Relaxed structures: Fd-3m Si(100) on I4/mmm SrO2(001)

4 cells of Si(100) on 5 of SrO2(001), with [01-1] along [120]; the film is strained by +2.8% and +2.8% in the plane and −2.4% along its normal. The learned potential PET-MAD placed the film on the substrate, for up to three pairs of terminations. DFT then relaxed up to 6 Å on each side of the interface, with the rest of the substrate held and the rest of the film rigid, and the same atoms of each slab alone.

The interface (H8O60Si68Sr30), relaxed in r2SCAN+rVV10:
166
Lattice="3.5317 7.0633 0 -7.0633 3.5317 0 0 0 57.6" pbc="T T F"
O -3.536 3.525 7.197
O -0.004 3.525 7.197
O -3.536 7.056 7.197
O -0.004 7.056 7.197
O 3.528 7.056 7.197
Sr -1.77 1.759 7.995
Sr -5.301 5.291 7.995
Sr -1.77 5.291 7.995
Sr 1.762 5.291 7.995
Sr -1.77 8.822 7.995
O -3.535 3.525 8.705
O -0.003 3.525 8.705
O -3.535 7.057 8.705
O -0.003 7.057 8.705
O 3.528 7.057 8.705
O -1.775 1.771 10.548
O -5.307 5.303 10.548
O -1.775 5.303 10.548
O 1.756 5.303 10.548
O -1.775 8.835 10.548
Sr -3.536 3.532 11.299
Sr -0.005 3.532 11.299
Sr -3.536 7.064 11.299
Sr -0.005 7.064 11.299
Sr 3.527 7.064 11.299
O -1.766 1.766 12.04
O -5.298 5.298 12.04
O -1.766 5.298 12.04
O 1.766 5.298 12.04
O -1.766 8.829 12.04
O 0 0 13.862
O -3.532 3.532 13.862
O 0 3.532 13.862
O -3.532 7.063 13.862
O 0 7.063 13.862
Sr -1.766 1.766 14.611
Sr -5.298 5.298 14.611
Sr -1.766 5.298 14.611
Sr 1.766 5.298 14.611
Sr -1.766 8.829 14.611
O 0 0 15.36
O -3.532 3.532 15.36
O 0 3.532 15.36
O -3.532 7.063 15.36
O 0 7.063 15.36
O -1.766 1.766 17.182
O -5.298 5.298 17.182
O -1.766 5.298 17.182
O 1.766 5.298 17.182
O -1.766 8.829 17.182
Sr 0 0 17.931
Sr -3.532 3.532 17.931
Sr 0 3.532 17.931
Sr -3.532 7.063 17.931
Sr 0 7.063 17.931
O -1.766 1.766 18.68
O -5.298 5.298 18.68
O -1.766 5.298 18.68
O 1.766 5.298 18.68
O -1.766 8.829 18.68
O 0 0 20.502
O -3.532 3.532 20.502
O 0 3.532 20.502
O -3.532 7.063 20.502
O 0 7.063 20.502
Sr -1.768 5.305 21.065
Sr -5.295 5.304 21.2
Sr -1.791 1.768 21.389
Sr 1.782 5.292 21.403
Sr -1.77 8.807 21.458
O -7.018 3.586 21.96
O -3.497 3.608 21.984
O -0.072 3.589 21.973
O -3.491 6.96 21.989
O -0.063 6.993 21.99
O -5.099 5.357 23.742
O -1.747 1.867 23.897
O 1.747 5.305 23.857
O -1.839 8.773 23.976
Sr 3.495 7.053 24.322
Sr 0.084 3.475 24.41
Sr -3.598 3.421 24.518
Sr 0.197 7.184 24.583
Sr -3.671 7.215 24.736
O -1.662 5.389 25.098
O -5.388 5.125 25.158
O -2.474 5.152 26.338
O 2.393 7.212 26.446
O -0.291 8.882 26.415
O 1.296 3.992 26.464
Si 0.599 4.117 27.878
Si -1.704 5.127 27.867
Si 2.24 7.545 27.976
Si -0.049 8.769 27.973
Si 0.144 2.072 29.096
Si -3.194 3.748 29.146
Si -1.472 7.203 29.104
Si 1.856 5.569 29.265
Si -5.083 4.66 30.377
Si -3.305 8.175 30.403
Si -1.523 2.882 30.59
Si 0.165 6.413 30.645
Si -4.199 6.41 31.782
Si -2.421 9.948 31.774
Si -0.68 4.634 31.92
Si 1.091 8.191 31.895
Si 1.096 3.768 33.185
Si -2.436 5.533 33.185
Si 2.862 7.299 33.185
Si -0.67 9.065 33.185
Si 0.213 2.002 34.51
Si -3.319 3.768 34.51
Si 1.979 5.533 34.51
Si -1.553 7.299 34.51
Si -1.553 2.885 35.835
Si -5.084 4.65 35.835
Si 0.213 6.416 35.835
Si -3.319 8.182 35.835
Si -0.67 4.65 37.16
Si -4.202 6.416 37.16
Si 1.096 8.182 37.16
Si -2.436 9.948 37.16
Si 1.096 3.768 38.485
Si -2.436 5.533 38.485
Si 2.862 7.299 38.485
Si -0.67 9.065 38.485
Si 0.213 2.002 39.81
Si -3.319 3.768 39.81
Si 1.979 5.533 39.81
Si -1.553 7.299 39.81
Si -1.553 2.885 41.135
Si -5.084 4.65 41.135
Si 0.213 6.416 41.135
Si -3.319 8.182 41.135
Si -0.67 4.65 42.46
Si -4.202 6.416 42.46
Si 1.096 8.182 42.46
Si -2.436 9.948 42.46
Si 1.096 3.768 43.785
Si -2.436 5.533 43.785
Si 2.862 7.299 43.785
Si -0.67 9.065 43.785
Si 0.213 2.003 45.106
Si -3.319 3.769 45.106
Si 1.979 5.535 45.106
Si -1.553 7.3 45.106
Si -1.562 2.867 46.431
Si -5.093 4.633 46.431
Si 0.204 6.398 46.431
Si -3.328 8.164 46.431
Si -0.681 4.631 47.757
Si -4.213 6.397 47.757
Si 1.085 8.162 47.757
Si -2.447 9.928 47.757
Si -0.545 0.488 49.02
Si -4.076 2.254 49.02
Si 1.221 4.02 49.02
Si -2.31 5.786 49.02
H 0.104 1.796 49.291
H -3.428 3.562 49.291
H 1.87 5.327 49.291
H -1.662 7.093 49.291
H 0.948 3.46 50.368
H -2.584 5.226 50.368
H 2.714 6.992 50.368
H -0.818 8.758 50.368

The strained slab of Fd-3m Si(100) alone (H8Si68), relaxed in r2SCAN+rVV10:
76
Lattice="3.5317 7.0633 0 -7.0633 3.5317 0 0 0 35.84" pbc="T T F"
Si 0.318 4.141 6.775
Si -1.71 5.154 6.752
Si 2.083 7.673 6.776
Si 0.056 8.686 6.752
Si 0.102 2.041 7.789
Si -3.237 3.711 7.788
Si 1.868 5.573 7.789
Si -1.472 7.242 7.789
Si -5.099 4.642 9.008
Si -3.333 8.174 9.008
Si -1.57 2.876 9.277
Si 0.196 6.407 9.277
Si -4.217 6.407 10.404
Si -2.451 9.94 10.404
Si -0.685 4.641 10.556
Si 1.081 8.172 10.556
Si 1.08 3.757 11.82
Si -2.452 5.523 11.82
Si 2.846 7.289 11.82
Si -0.686 9.055 11.82
Si 0.197 1.991 13.145
Si -3.335 3.757 13.145
Si 1.963 5.523 13.145
Si -1.569 7.289 13.145
Si -1.569 2.874 14.47
Si -5.1 4.64 14.47
Si 0.197 6.406 14.47
Si -3.334 8.172 14.47
Si -0.686 4.64 15.795
Si -4.217 6.406 15.795
Si 1.08 8.172 15.795
Si -2.452 9.938 15.795
Si 1.08 3.757 17.119
Si -2.452 5.523 17.119
Si 2.846 7.289 17.119
Si -0.686 9.055 17.119
Si 0.197 1.991 18.444
Si -3.335 3.757 18.444
Si 1.963 5.523 18.444
Si -1.569 7.289 18.444
Si -1.569 2.874 19.769
Si -5.1 4.64 19.769
Si 0.197 6.406 19.769
Si -3.334 8.172 19.769
Si -0.686 4.64 21.094
Si -4.217 6.406 21.094
Si 1.08 8.172 21.094
Si -2.452 9.938 21.094
Si 1.08 3.757 22.419
Si -2.452 5.523 22.419
Si 2.846 7.289 22.419
Si -0.686 9.055 22.419
Si 0.197 1.992 23.74
Si -3.334 3.758 23.74
Si 1.963 5.524 23.74
Si -1.569 7.29 23.74
Si -1.578 2.856 25.065
Si -5.109 4.622 25.065
Si 0.188 6.388 25.065
Si -3.344 8.154 25.065
Si -0.697 4.62 26.391
Si -4.229 6.386 26.391
Si 1.069 8.152 26.391
Si -2.463 9.918 26.391
Si -0.56 0.478 27.654
Si -4.092 2.244 27.654
Si 1.205 4.01 27.654
Si -2.326 5.776 27.654
H 0.088 1.785 27.925
H -3.444 3.551 27.925
H 1.854 5.317 27.925
H -1.678 7.083 27.925
H 0.932 3.45 29.002
H -2.599 5.216 29.002
H 2.698 6.981 29.002
H -0.834 8.747 29.002
